Relaxed structures from a DFT study of these cases:
- an O vacancy with added N near the interface of amorphous SiO2 on amorphous InGaZnO4
- an O vacancy near the interface of amorphous SiO2 on amorphous InGaZnO4

They can include metastable forms and reference structures, such as a clean host or a free molecule. Learned potentials proposed many of the starting structures, and made any amorphous part.

A periodic cell (Ga20In20NO149Si35Zn20, charge +1), relaxed in HSE06:
245
Lattice="11 0 0 0 11 0 0 0 26.3236" pbc="T T T"
O 6.815 4.562 0.043
Si 9.241 10.117 0.094
O 7.546 9.979 0.198
O 4.557 10.352 0.306
O 9.66 0.585 0.442
O 6.625 1.913 0.406
Zn 8.762 2.192 0.627
O 4.573 3.801 0.587
Zn 0.426 5.83 0.556
O 1.521 7.505 0.577
Ga 6.195 0.177 0.733
O 2.081 2.553 0.762
In 5.349 5.822 0.938
O 1.899 10.459 0.896
O 9.537 6.067 1.054
O 6.682 7.425 1.119
O 9.956 9.092 1.17
In 8.635 7.621 1.939
Ga 0.848 8.83 1.91
Zn 2.969 3.921 1.995
In 1.822 1.098 2.244
O 9.013 3.313 2.179
O 1.035 4.814 2.214
O 6.026 10.879 2.52
Zn 4.508 9.511 2.592
O 4.303 5.49 2.722
Ga 10.628 3.737 2.88
O 2.594 8.556 2.855
O 5.973 2.944 3.217
O 10.874 7.596 3.16
O 3.429 0.024 3.348
O 0.402 2.136 3.349
O 0.596 10.3 3.31
O 3.102 2.591 3.465
Zn 7.841 2.643 3.525
Zn 3.592 7.091 3.731
O 8.106 8.592 3.692
Ga 5.545 4.604 3.834
Zn 7.412 10.39 3.848
Zn 0.787 6.014 3.851
In 5.022 1.27 3.99
O 7.016 5.712 4.029
O 8.528 0.953 4.201
O 5.036 8.357 4.175
Ga 2.197 9.917 4.179
O 10.285 4.709 4.5
In 10.582 0.741 4.665
Zn 6.711 7.503 4.79
In 9.882 8.243 4.86
O 2.363 6.239 4.969
Ga 2.541 2.235 5.194
O 6.169 10.979 5.286
O 1.661 0.614 5.457
O 4.778 4.654 5.5
O 7.327 3.245 5.614
In 8.335 5.117 5.566
O 2.545 9.1 5.748
O 4.254 1.917 5.898
Zn 5.059 9.403 5.918
O 9.844 10.053 5.885
O 8.521 7.19 6.054
O 1.889 3.631 6.244
Zn 10.905 3.813 6.226
O 0.148 7.247 6.242
O 10.115 2.038 6.256
Ga 3.151 5.039 6.273
In 7.947 1.285 6.352
Ga 1.911 7.587 6.57
Ga 5.686 3.572 6.756
O 6.171 7.962 6.83
N 8.748 10.291 6.866
O 9.533 4.887 7.319
In 2.075 10.547 7.319
O 3.006 6.413 7.461
Ga 7.762 8.684 7.471
O 4.285 10.207 7.527
Ga 4.593 1.02 7.61
O 6.205 1.881 7.624
O 6.712 4.959 7.654
Ga 10.154 6.679 7.715
O 4.067 3.93 7.918
O 2.87 1.312 8.229
Zn 10.474 1.803 8.207
Zn 5.782 6.663 8.345
O 1.663 8.672 8.272
Zn 9.958 10.037 8.421
O 0.466 0.171 8.454
O 8.538 2.18 8.456
Ga 2.477 3.064 8.495
Ga 8.041 4.01 8.62
O 9.225 8.05 8.565
O 0.662 3.307 8.736
O 0.491 6.158 8.905
O 7.037 9.395 9.153
In 2.432 6.987 9.449
Ga 6.885 1.488 9.534
O 4.489 7.652 9.461
In 4.921 9.624 9.587
O 5.151 0.713 9.689
Zn 4.889 4.05 9.834
Ga 10.895 4.64 9.756
O 6.701 3.357 9.927
O 9.049 4.846 9.944
Zn 1.129 9.611 10.064
O 3.189 3.021 10.286
O 6.504 6.351 10.445
O 10.207 10.169 10.473
O 3.676 5.559 10.562
In 8.436 8.959 10.652
O 3.012 10.066 10.686
In 3.228 1.079 10.915
O 7.834 0.802 10.973
Ga 8.04 5.768 11.241
O 1.512 7.975 11.164
O 9.929 2.549 11.337
O 0.721 4.921 11.363
Ga 4.93 6.721 11.362
Ga 10.498 0.791 11.516
Zn 2.6 4.294 11.616
O 9.149 7.173 11.643
O 1.277 1.224 11.817
In 7.887 2.756 11.854
O 4.806 8.441 12.079
O 5.789 2.489 12.319
In 0.327 6.795 12.431
O 7.554 9.239 12.511
O 7.607 4.667 12.618
Zn 10.905 3.688 12.666
In 2.807 8.91 12.763
Zn 7.919 0.141 12.979
O 3.679 1.065 12.986
O 4.649 5.726 13.104
O 9.956 10.87 13.076
O 6.014 0.051 13.51
Si 5.199 1.476 13.478
O 2.507 4.248 13.492
O 2.283 6.922 13.467
Ga 5.826 9.152 13.517
O 10.351 5.373 13.616
Zn 8.585 7.875 13.552
O 10.492 8.31 13.645
O 8.313 1.939 13.843
O 1.379 10.159 13.809
In 1.79 1.364 13.93
In 5.955 4.164 13.932
Si 3.193 5.648 13.944
Si 10.795 9.839 14.034
O 10.937 2.438 14.111
O 6.796 7.866 14.515
O 4.136 9.23 14.513
O 5.243 2.418 14.761
Si 9.489 2.394 14.87
Si 9.81 5.322 15.139
O 8.73 6.542 15.337
O 9.113 3.893 15.376
O 6.385 5.328 15.486
O 3.498 5.7 15.527
O 10.204 10.017 15.529
Si 7.1 6.713 15.647
O 2.207 1.79 15.825
O 0.046 5.532 16.133
Si 4.134 9.646 16.103
O 9.656 1.474 16.175
O 5.385 10.643 16.279
O 2.785 10.37 16.598
Si 9.452 10.942 16.627
O 7.869 10.681 16.67
O 4.405 3.725 17.03
Si 3.636 5.127 17.037
O 4.405 8.386 17.049
Si 2.523 0.91 17.108
O 6.804 7.283 17.128
Si 6.479 0.192 17.32
O 6.331 1.798 17.456
O 2.134 4.976 17.644
Si 0.582 5.423 17.64
Si 4.956 2.527 17.938
Si 5.385 7.434 17.904
O 3.808 1.395 17.972
O 4.531 6.074 18.008
O 10.067 10.651 18.08
O 1.313 0.956 18.171
O 0.447 6.906 18.286
O 10.648 4.407 18.486
O 6.316 10.567 18.807
Si 10.982 0.633 18.984
O 10.094 1.953 19.266
O 5.266 3.105 19.425
O 5.78 8.056 19.354
O 2.466 7.997 19.616
Si 1.002 7.31 19.734
Si 10.356 3.456 19.758
Si 5.76 9.581 19.941
O 4.204 9.852 20.308
O 0.349 10.956 20.391
O 3.081 4.114 20.492
O 0.032 8.351 20.499
O 9.091 3.977 20.648
O 1.144 5.97 20.614
O 0.642 3.422 20.733
Si 4.652 3.856 20.69
O 5.307 5.322 20.933
Si 3.214 8.714 20.863
Si 1.689 4.559 21.142
Si 0.534 9.665 21.316
O 6.554 9.777 21.329
O 3.966 7.569 21.735
O 2.077 9.436 21.754
O 4.879 2.981 22.03
Si 4.968 6.369 22.111
Si 8.76 3.932 22.226
O 7.464 3.028 22.533
O 6.381 7.002 22.532
O 1.834 4.732 22.739
O 10.714 9.863 22.675
O 8.487 5.421 22.843
O 8.826 8.056 22.842
Si 6.632 10.378 22.84
O 5.977 0.848 22.955
Si 6.032 2.446 23.013
O 10.071 3.418 23.022
O 8.218 10.604 23.121
Si 7.828 6.851 23.184
O 4.306 5.533 23.363
Si 9.345 9.496 23.397
Si 2.855 5.054 23.928
O 5.97 9.429 23.956
O 5.708 2.947 24.528
Si 10.478 3.463 24.585
O 2.889 3.687 24.816
O 2.335 6.338 24.798
O 7.612 6.861 24.81
O 0.64 2.378 24.869
O 9.613 9.454 24.989
O 2.861 0.917 25.216
O 10.813 4.955 25.181
O 2.748 9.11 25.172
O 9.053 3.209 25.355
Si 2.146 2.385 25.468
In 6.25 8.377 25.624
In 8.657 5.272 25.738
Si 2.717 7.585 25.763
Si 3.009 10.49 26.009
Si 5.871 3.243 26.102
O 4.282 7.318 26.228

A periodic cell (Ga20In20NO149Si35Zn20, net moment 1 μB), relaxed in HSE06:
245
Lattice="11 0 0 0 11 0 0 0 26.3236" pbc="T T T"
O 4.76 10.331 0.001
Si 9.313 10.088 0.086
O 7.623 9.978 0.169
O 9.757 0.561 0.392
O 6.716 1.908 0.407
O 1.556 7.502 0.528
Zn 8.843 2.16 0.575
O 4.647 3.771 0.559
Zn 0.436 5.816 0.59
Ga 6.271 0.167 0.709
O 2.168 2.511 0.722
O 2.133 10.463 0.81
In 5.397 5.81 0.924
O 9.531 6.064 0.996
O 6.657 7.463 1.113
O 9.999 9.06 1.164
In 8.625 7.618 1.883
Ga 0.924 8.732 1.922
Zn 2.995 3.883 1.978
In 1.894 1.016 2.195
O 9.053 3.231 2.166
O 1.047 4.742 2.191
O 6.042 10.792 2.466
O 4.313 5.412 2.675
Zn 4.615 9.399 2.749
Ga 10.685 3.616 2.862
O 2.703 8.475 2.851
O 10.958 7.5 3.097
O 0.735 10.265 3.129
O 5.989 2.846 3.197
O 0.431 2.011 3.311
O 3.493 10.948 3.334
O 3.117 2.543 3.443
Zn 7.851 2.498 3.441
Zn 3.647 6.995 3.748
O 8.164 8.58 3.651
Ga 5.545 4.517 3.802
O 7.014 5.613 3.907
Zn 0.794 5.918 3.897
Zn 7.394 10.324 3.868
In 5.015 1.211 4.003
O 8.545 0.865 4.248
Ga 2.23 9.865 4.164
O 5.128 8.202 4.259
O 10.349 4.541 4.49
In 10.632 0.628 4.662
Zn 6.831 7.404 4.829
In 9.944 8.181 4.79
O 2.404 6.149 4.945
Ga 2.551 2.216 5.178
O 6.094 10.869 5.234
O 1.738 0.568 5.399
In 8.409 4.97 5.372
O 4.759 4.601 5.465
O 7.288 3.2 5.606
O 2.628 9.025 5.716
O 10.55 9.849 5.743
O 8.565 6.982 5.814
O 4.256 1.905 5.901
Zn 5.047 9.305 5.982
O 0.181 7.023 6.117
O 10.134 1.899 6.304
O 1.866 3.579 6.255
Zn 10.879 3.69 6.321
Ga 3.146 4.994 6.295
In 7.957 1.334 6.372
Ga 1.889 7.538 6.522
Ga 5.635 3.543 6.752
O 6.195 7.918 6.968
O 9.448 4.802 7.28
In 2.001 10.493 7.259
N 8.207 10.487 7.343
O 3.01 6.403 7.451
Ga 10.04 6.616 7.539
Ga 4.502 0.982 7.622
O 6.115 1.863 7.627
Zn 10.052 9.831 7.646
O 4.247 10.161 7.575
O 6.58 4.916 7.701
O 3.983 3.914 7.908
Ga 7.526 8.795 7.87
O 2.749 1.278 8.159
O 1.581 8.625 8.187
Zn 10.374 1.666 8.332
O 9.218 8.084 8.288
Zn 5.663 6.617 8.388
O 8.487 2.244 8.454
Ga 2.396 3.028 8.472
O 0.339 10.993 8.471
Ga 7.968 4.045 8.609
O 0.566 3.254 8.759
O 0.395 6.14 8.796
Ga 6.762 1.524 9.432
In 2.301 6.981 9.409
O 4.357 7.654 9.519
O 6.864 9.175 9.57
O 5.012 0.728 9.698
Ga 10.796 4.671 9.684
In 4.756 9.635 9.706
Zn 4.824 4.105 9.832
O 6.622 3.334 9.949
O 8.961 4.894 9.933
Zn 0.937 9.659 10.009
O 3.123 3.023 10.263
O 6.313 6.162 10.444
O 3.509 5.569 10.578
O 7.668 0.743 10.823
O 2.864 10.129 10.758
In 8.349 9.71 10.897
O 10.309 10.358 10.864
In 3.171 1.127 11.022
O 1.398 7.999 11.105
Ga 7.947 5.844 11.223
O 0.548 4.972 11.344
Ga 4.796 6.745 11.329
O 9.792 2.51 11.457
Zn 2.385 4.292 11.537
O 9.001 7.269 11.684
In 7.767 2.662 11.825
Ga 10.606 0.897 11.868
O 1.304 1.582 12.011
O 4.762 8.492 12.078
O 5.752 2.496 12.365
In 0.144 6.908 12.361
Zn 10.588 3.839 12.641
O 7.621 4.637 12.58
In 2.712 8.914 12.74
O 7.581 9.492 12.806
O 3.638 1.143 13.086
O 4.588 5.715 13.084
O 9.95 0.04 13.432
O 2.212 6.86 13.395
O 2.482 4.173 13.469
Zn 8.524 7.91 13.531
Ga 5.77 9.203 13.539
Si 5.149 1.546 13.559
O 5.955 0.137 13.689
O 10.261 5.498 13.668
O 10.415 8.383 13.712
Zn 7.933 0.2 13.767
O 1.387 10.121 13.772
In 5.988 4.236 13.898
Si 3.142 5.626 13.907
In 1.937 2.067 14.012
O 8.257 2.097 14.017
O 10.888 2.685 14.168
Si 10.854 9.87 14.164
O 6.696 7.791 14.426
O 4.104 9.223 14.53
O 5.153 2.556 14.789
Si 9.493 2.545 14.99
Si 9.78 5.451 15.208
O 8.682 6.642 15.435
O 9.114 4.022 15.549
O 6.375 5.328 15.523
O 3.439 5.645 15.495
Si 7.037 6.745 15.636
O 10.376 10.019 15.722
O 2.133 2.003 15.982
O 0.059 5.684 16.148
Si 4.081 9.694 16.094
O 9.743 1.541 16.226
O 5.398 10.604 16.3
O 2.768 10.512 16.526
O 7.911 10.778 16.492
Si 9.519 0.005 16.668
Si 3.613 5.126 17.023
O 4.406 3.744 17.08
O 6.684 7.405 17.062
O 4.253 8.458 17.103
Si 2.491 0.996 17.153
Si 6.526 0.195 17.265
O 6.325 1.792 17.42
O 2.116 4.972 17.642
Si 0.597 5.518 17.646
Si 5.29 7.502 17.882
O 3.803 1.42 18.021
Si 4.972 2.532 17.953
O 4.482 6.117 17.969
O 1.289 0.922 18.228
O 9.945 10.759 18.194
O 0.564 7.004 18.294
O 10.616 4.547 18.497
O 6.478 10.541 18.743
Si 10.941 0.707 19.055
O 10.104 2.07 19.285
O 5.755 8.083 19.329
O 5.354 3.096 19.428
O 2.598 8.117 19.608
Si 1.156 7.389 19.73
Si 10.356 3.578 19.761
Si 5.875 9.607 19.905
O 4.348 9.961 20.331
O 0.289 0.037 20.472
O 3.123 4.007 20.461
O 0.171 8.403 20.51
O 1.353 6.036 20.575
O 0.657 3.528 20.703
Si 4.705 3.848 20.68
O 9.114 4.102 20.681
O 5.263 5.358 20.876
Si 3.335 8.83 20.866
Si 1.778 4.585 21.107
Si 0.619 9.729 21.339
O 6.729 9.78 21.255
O 4.05 7.661 21.743
O 2.189 9.587 21.715
O 4.971 3.003 22.029
Si 5.013 6.408 22.075
Si 8.823 3.969 22.265
O 6.473 6.965 22.427
O 7.546 3.032 22.53
O 1.918 4.74 22.701
O 10.837 9.816 22.727
O 8.899 8.042 22.831
Si 6.765 10.367 22.778
O 6.087 0.831 22.881
Si 6.119 2.429 22.998
O 10.155 3.437 23.004
O 8.537 5.418 22.981
O 8.345 10.608 23.085
Si 7.858 6.882 23.207
O 4.368 5.575 23.334
Si 9.437 9.472 23.403
O 6.112 9.365 23.837
Si 2.921 5.074 23.903
O 5.787 2.89 24.518
Si 10.561 3.471 24.573
O 2.369 6.355 24.741
O 0.727 2.388 24.832
O 2.966 3.708 24.788
O 7.59 6.918 24.815
O 9.685 9.41 24.987
O 2.967 0.936 25.103
O 2.826 9.096 25.078
O 10.882 4.96 25.17
O 9.129 3.204 25.322
Si 2.239 2.382 25.427
In 6.195 8.455 25.627
In 8.697 5.286 25.65
Si 2.753 7.592 25.718
Si 3.155 10.495 25.88
Si 5.949 3.225 26.089
O 4.307 7.297 26.194
O 6.872 4.565 26.315

A periodic cell (Ga20In20NO149Si35Zn20, net moment 1 μB), relaxed in HSE06:
245
Lattice="11 0 0 0 11 0 0 0 26.3236" pbc="T T T"
O 6.866 4.566 0.001
O 4.745 10.335 0.03
Si 9.303 10.096 0.082
O 7.612 9.979 0.167
O 9.739 0.572 0.381
O 6.703 1.911 0.414
O 1.559 7.506 0.532
Zn 8.835 2.172 0.591
O 4.638 3.781 0.562
Zn 0.435 5.823 0.576
Ga 6.267 0.17 0.725
O 2.168 2.512 0.724
O 2.115 10.454 0.834
In 5.392 5.815 0.925
O 9.531 6.081 0.983
O 6.64 7.476 1.113
O 9.992 9.078 1.167
In 8.61 7.628 1.86
Ga 0.946 8.75 1.917
Zn 3.009 3.885 1.98
In 1.925 1.03 2.21
O 9.058 3.261 2.165
O 1.065 4.751 2.169
O 6.067 10.793 2.488
O 4.329 5.422 2.69
Ga 10.706 3.62 2.844
O 2.745 8.484 2.85
Zn 4.655 9.4 2.768
O 10.988 7.521 3.091
O 5.983 2.849 3.201
O 0.747 10.249 3.174
O 0.427 2.002 3.28
O 3.109 2.546 3.444
O 3.529 10.961 3.352
Zn 7.859 2.543 3.461
O 8.153 8.566 3.638
Ga 5.568 4.526 3.81
Zn 3.684 7.007 3.763
O 7.024 5.64 3.918
Zn 0.829 5.933 3.86
Zn 7.452 10.339 3.855
In 5.055 1.212 4.059
O 8.568 0.896 4.229
Ga 2.275 9.867 4.162
O 5.149 8.222 4.309
O 10.398 4.566 4.462
In 10.651 0.629 4.657
In 9.942 8.22 4.752
Zn 6.859 7.417 4.876
O 2.419 6.172 4.953
Ga 2.556 2.209 5.182
In 8.461 4.969 5.34
O 6.204 10.884 5.272
O 1.719 0.563 5.422
O 4.779 4.599 5.476
O 7.351 3.222 5.556
O 2.629 9.055 5.728
O 8.616 6.967 5.822
O 10.207 9.933 5.788
O 4.217 1.828 5.913
Zn 5.126 9.343 6.014
O 0.177 7.129 6.103
O 1.892 3.595 6.234
In 8.027 1.336 6.343
O 10.174 1.928 6.268
Zn 10.923 3.721 6.297
Ga 3.166 5 6.319
Ga 1.908 7.542 6.47
Ga 5.697 3.621 6.778
O 6.303 8.009 7.011
O 9.505 4.807 7.253
In 2.144 10.562 7.292
O 2.971 6.426 7.454
Ga 9.986 6.639 7.471
O 6.15 1.987 7.566
O 4.287 10.191 7.576
Ga 4.6 1.02 7.702
O 6.648 4.964 7.722
Zn 10.48 9.554 7.673
N 7.688 10.841 7.838
O 4.022 3.986 7.925
Ga 7.552 8.941 7.994
O 1.492 8.69 8.142
O 9.245 8.198 8.23
O 2.84 1.325 8.281
Zn 10.489 1.712 8.286
O 0.404 0.043 8.44
O 8.632 2.275 8.428
Zn 5.738 6.673 8.424
Ga 2.486 3.091 8.544
Ga 7.984 4.003 8.637
O 0.654 3.319 8.782
O 0.332 6.235 8.78
Ga 7.054 1.238 9.256
In 2.265 7.028 9.395
O 4.359 7.661 9.492
Ga 10.79 4.732 9.646
O 5.159 0.671 9.655
O 6.895 8.888 9.745
In 4.845 9.611 9.781
O 6.731 3.164 9.893
Zn 4.993 4.067 9.893
O 8.951 4.958 9.901
Zn 1.012 9.74 10.076
O 3.259 3.076 10.317
O 6.188 5.949 10.466
O 3.364 5.654 10.605
O 2.917 10.147 10.754
O 10.334 10.336 10.83
O 7.75 0.618 10.88
In 3.223 1.148 10.988
In 8.411 9.563 10.996
O 1.4 8.04 11.118
Ga 7.899 5.815 11.219
O 0.508 4.99 11.332
Ga 4.719 6.716 11.332
O 9.761 2.516 11.415
Zn 2.354 4.304 11.539
In 7.715 2.588 11.749
O 8.923 7.274 11.685
Ga 10.581 0.909 11.805
O 1.301 1.578 11.932
O 4.76 8.467 12.077
O 5.708 2.488 12.342
In 0.165 6.905 12.363
Zn 10.498 3.856 12.603
O 7.628 4.582 12.559
In 2.716 8.917 12.763
O 7.595 9.444 12.903
O 3.607 1.128 13.071
O 4.566 5.676 13.082
O 9.948 0.048 13.379
O 2.203 6.856 13.405
Si 5.12 1.526 13.541
O 2.441 4.167 13.472
O 5.924 0.115 13.638
Zn 8.517 7.844 13.599
Ga 5.768 9.173 13.555
Zn 7.913 0.203 13.712
O 10.233 5.513 13.658
O 10.409 8.387 13.669
O 1.376 10.132 13.765
In 5.993 4.197 13.881
Si 3.122 5.606 13.909
In 1.892 2.048 13.962
O 8.225 2.084 13.998
O 10.854 2.686 14.118
Si 10.836 9.88 14.125
O 6.627 7.722 14.438
O 4.091 9.211 14.53
O 5.148 2.524 14.78
Si 9.47 2.53 14.956
Si 9.76 5.436 15.199
O 8.652 6.627 15.423
O 9.098 4.006 15.527
O 6.373 5.261 15.53
O 3.42 5.641 15.497
Si 6.998 6.694 15.644
O 10.333 10.01 15.679
O 2.115 1.976 15.934
O 0.031 5.674 16.145
Si 4.068 9.687 16.094
O 9.733 1.531 16.194
O 5.382 10.604 16.285
O 2.75 10.493 16.527
O 7.892 10.774 16.499
Si 9.5 10.998 16.642
Si 3.586 5.116 17.022
Si 2.471 0.991 17.123
O 4.387 3.739 17.074
O 6.664 7.347 17.078
O 4.254 8.454 17.103
Si 6.505 0.192 17.261
O 6.308 1.788 17.422
O 2.087 4.951 17.636
Si 0.571 5.503 17.642
Si 4.95 2.525 17.945
Si 5.269 7.483 17.89
O 3.78 1.415 17.996
O 4.441 6.109 17.979
O 1.27 0.939 18.203
O 9.944 10.749 18.164
O 0.543 6.989 18.29
O 10.59 4.534 18.495
O 6.445 10.532 18.737
Si 10.929 0.702 19.032
O 10.082 2.056 19.28
O 5.736 8.073 19.334
O 5.323 3.085 19.426
O 2.573 8.103 19.606
Si 1.13 7.377 19.727
Si 10.335 3.564 19.759
Si 5.848 9.601 19.902
O 4.32 9.95 20.326
O 0.285 0.024 20.444
O 3.102 4.005 20.468
O 0.144 8.393 20.504
O 1.323 6.026 20.577
O 0.637 3.516 20.701
Si 4.684 3.842 20.679
O 9.096 4.089 20.682
O 5.248 5.351 20.873
Si 3.31 8.818 20.863
Si 1.753 4.577 21.11
Si 0.596 9.722 21.326
O 6.7 9.783 21.253
O 4.03 7.652 21.74
O 2.162 9.571 21.715
O 4.954 3.002 22.031
Si 4.995 6.401 22.071
Si 8.808 3.963 22.267
O 6.455 6.958 22.428
O 7.53 3.028 22.535
O 1.893 4.735 22.704
O 10.806 9.825 22.709
O 8.88 8.041 22.832
Si 6.737 10.367 22.778
O 6.063 0.832 22.887
Si 6.101 2.429 23.003
O 10.14 3.431 23.006
O 8.524 5.414 22.981
O 8.317 10.604 23.089
Si 7.841 6.877 23.206
O 4.348 5.568 23.329
Si 9.416 9.473 23.399
O 6.079 9.365 23.835
Si 2.902 5.069 23.901
O 5.774 2.895 24.523
Si 10.548 3.467 24.575
O 2.355 6.353 24.743
O 0.715 2.384 24.837
O 2.953 3.703 24.786
O 7.575 6.915 24.815
O 9.675 9.414 24.983
O 2.95 0.927 25.118
O 2.819 9.099 25.09
O 10.873 4.958 25.165
O 9.117 3.205 25.327
Si 2.227 2.38 25.431
In 8.689 5.285 25.647
In 6.181 8.459 25.622
Si 2.75 7.589 25.716
Si 3.142 10.492 25.9
Si 5.94 3.229 26.094
O 4.303 7.291 26.182

A periodic cell (Ga20In20NO149Si35Zn20, charge -1), relaxed in HSE06:
245
Lattice="11 0 0 0 11 0 0 0 26.3236" pbc="T T T"
O 6.86 4.572 -0.001
Si 9.295 10.092 0.077
O 7.605 9.987 0.156
O 9.73 0.573 0.354
O 6.7 1.919 0.406
O 1.553 7.519 0.534
Zn 8.835 2.172 0.618
O 4.63 3.793 0.554
Zn 0.445 5.825 0.587
Ga 6.258 0.179 0.708
O 2.171 2.527 0.723
O 2.14 10.485 0.822
In 5.393 5.82 0.945
O 9.546 6.08 0.999
O 6.679 7.452 1.106
O 9.984 9.077 1.161
In 8.643 7.614 1.917
Ga 0.924 8.745 1.944
Zn 2.985 3.908 2.006
In 1.911 1.04 2.21
O 9.037 3.283 2.168
O 1.054 4.77 2.182
O 6.034 10.792 2.46
O 4.321 5.431 2.694
Zn 4.618 9.413 2.778
Ga 10.681 3.652 2.857
O 2.706 8.493 2.859
O 10.937 7.534 3.111
O 0.732 10.274 3.144
O 5.967 2.87 3.18
O 0.401 2.023 3.252
O 3.091 2.551 3.446
O 3.508 10.967 3.36
Zn 7.851 2.596 3.506
O 8.15 8.583 3.656
Ga 5.566 4.539 3.822
Zn 3.65 7.018 3.777
Zn 7.434 10.348 3.812
O 7.02 5.649 3.947
Zn 0.784 5.957 3.919
In 5.04 1.232 4.039
O 8.544 0.9 4.193
Ga 2.234 9.893 4.177
O 5.127 8.227 4.289
O 10.366 4.584 4.474
In 10.623 0.678 4.647
In 9.938 8.253 4.816
O 2.409 6.145 4.939
Zn 6.842 7.431 4.894
Ga 2.561 2.207 5.194
O 6.181 10.891 5.229
O 1.704 0.575 5.402
In 8.427 4.994 5.435
O 7.355 3.207 5.53
O 4.77 4.587 5.48
O 2.576 9.05 5.726
O 8.598 7.005 5.834
O 10.277 9.978 5.777
O 4.228 1.839 5.91
Zn 5.096 9.349 5.99
O 0.187 7.118 6.121
In 7.942 1.26 6.316
O 10.134 1.96 6.263
O 1.888 3.58 6.253
Zn 10.905 3.748 6.31
Ga 3.149 5.002 6.294
Ga 1.882 7.579 6.574
Ga 5.678 3.591 6.784
O 6.254 7.988 6.975
O 9.541 4.87 7.287
In 2.054 10.541 7.286
O 6.173 1.957 7.546
O 2.957 6.39 7.456
Ga 10.007 6.726 7.53
O 4.255 10.174 7.541
Ga 4.612 0.99 7.708
O 6.671 4.963 7.665
Zn 9.866 10.088 7.71
N 7.963 10.789 7.845
O 4.027 3.952 7.929
Ga 7.487 8.969 7.939
O 1.658 8.668 8.236
O 2.835 1.289 8.255
Zn 10.463 1.76 8.279
O 9.208 8.231 8.254
O 0.367 0.059 8.431
Zn 5.794 6.664 8.447
O 8.622 2.311 8.489
Ga 2.472 3.055 8.5
Ga 7.935 4.008 8.675
O 0.651 3.331 8.759
O 0.354 6.267 8.828
Ga 7.183 1.074 9.176
In 2.321 6.966 9.427
O 4.375 7.611 9.512
O 5.227 0.628 9.593
Ga 10.79 4.738 9.625
O 6.835 8.884 9.694
In 4.794 9.591 9.709
O 6.67 3.224 9.891
Zn 4.914 4.019 9.889
O 8.962 4.936 9.921
Zn 0.955 9.608 9.954
O 3.196 3.009 10.3
O 6.271 6.027 10.469
O 3.46 5.555 10.603
O 2.917 10.105 10.739
O 10.339 10.255 10.811
O 7.77 0.581 10.901
In 8.415 9.476 10.893
In 3.161 1.096 10.978
O 1.425 7.989 11.133
Ga 7.936 5.808 11.236
O 0.519 4.952 11.324
Ga 4.772 6.689 11.336
O 9.752 2.469 11.401
Zn 2.354 4.261 11.535
In 7.691 2.598 11.657
O 8.975 7.26 11.682
Ga 10.563 0.847 11.757
O 1.273 1.528 11.937
O 4.746 8.42 12.1
O 5.714 2.477 12.345
In 0.175 6.867 12.364
Zn 10.49 3.808 12.578
O 7.653 4.561 12.56
In 2.713 8.887 12.739
O 7.575 9.401 12.81
O 3.603 1.119 13.059
O 4.593 5.642 13.093
O 9.955 0.008 13.354
O 2.217 6.814 13.404
Zn 7.911 0.206 13.487
Si 5.12 1.504 13.528
O 2.461 4.129 13.469
Ga 5.771 9.154 13.532
O 5.922 0.089 13.605
O 10.242 5.469 13.649
Zn 8.53 7.865 13.582
O 10.424 8.351 13.689
O 1.387 10.101 13.773
In 6.025 4.155 13.881
Si 3.142 5.57 13.902
In 1.878 2.013 13.953
O 8.218 2.052 13.966
O 10.849 2.66 14.118
Si 10.842 9.853 14.118
O 6.67 7.743 14.457
O 4.101 9.196 14.531
O 5.159 2.487 14.781
Si 9.451 2.492 14.93
Si 9.76 5.392 15.185
O 8.67 6.592 15.428
O 9.078 3.97 15.508
O 6.37 5.261 15.514
O 3.422 5.616 15.497
Si 7.02 6.682 15.641
O 10.337 9.995 15.671
O 2.122 1.948 15.928
O 0.034 5.612 16.138
Si 4.082 9.674 16.087
O 9.712 1.507 16.184
O 5.385 10.607 16.284
O 2.76 10.468 16.539
O 7.897 10.727 16.55
Si 9.498 10.974 16.635
Si 3.595 5.101 17.019
Si 2.485 0.971 17.118
O 4.402 3.727 17.076
O 6.686 7.317 17.088
O 4.281 8.443 17.101
Si 6.509 0.178 17.266
O 6.324 1.778 17.43
O 2.099 4.934 17.643
Si 0.577 5.47 17.633
Si 4.962 2.51 17.942
Si 5.287 7.465 17.887
O 3.793 1.401 17.991
O 4.447 6.098 17.978
O 1.294 0.933 18.211
O 9.975 10.727 18.152
O 0.533 6.963 18.271
O 10.604 4.506 18.502
O 6.42 10.531 18.749
Si 10.947 0.681 19.024
O 10.096 2.031 19.285
O 5.743 8.057 19.336
O 5.321 3.067 19.429
O 2.56 8.082 19.59
Si 1.117 7.358 19.708
Si 10.345 3.538 19.765
Si 5.836 9.587 19.905
O 4.305 9.925 20.325
O 0.298 0.002 20.439
O 3.104 4.003 20.478
O 0.132 8.374 20.486
O 1.308 6.01 20.562
O 0.642 3.499 20.717
Si 4.686 3.824 20.683
O 9.098 4.056 20.679
O 5.264 5.327 20.878
Si 3.298 8.787 20.852
Si 1.752 4.572 21.115
Si 0.59 9.696 21.318
O 6.684 9.776 21.257
O 4.022 7.62 21.722
O 2.153 9.53 21.713
O 4.951 2.979 22.031
Si 5 6.384 22.068
Si 8.803 3.948 22.265
O 6.452 6.957 22.423
O 7.526 3.012 22.535
O 1.891 4.758 22.706
O 10.802 9.806 22.7
O 8.877 8.032 22.82
Si 6.735 10.354 22.783
O 6.06 0.819 22.907
O 8.517 5.409 22.945
Si 6.097 2.418 23.011
O 10.132 3.425 23.015
O 8.319 10.596 23.074
Si 7.841 6.866 23.198
O 4.352 5.56 23.329
Si 9.411 9.462 23.394
O 6.095 9.342 23.837
Si 2.902 5.08 23.907
O 5.769 2.901 24.522
Si 10.542 3.474 24.586
O 2.368 6.367 24.748
O 0.712 2.394 24.841
O 2.948 3.712 24.78
O 7.583 6.9 24.805
O 9.664 9.405 24.977
O 2.951 0.945 25.097
O 2.816 9.109 25.085
O 10.871 4.969 25.163
O 9.117 3.212 25.345
Si 2.226 2.39 25.434
In 6.199 8.453 25.638
In 8.688 5.29 25.679
Si 2.752 7.606 25.728
Si 3.15 10.51 25.884
Si 5.933 3.237 26.096
O 4.304 7.309 26.203
O 4.756 10.349 26.306
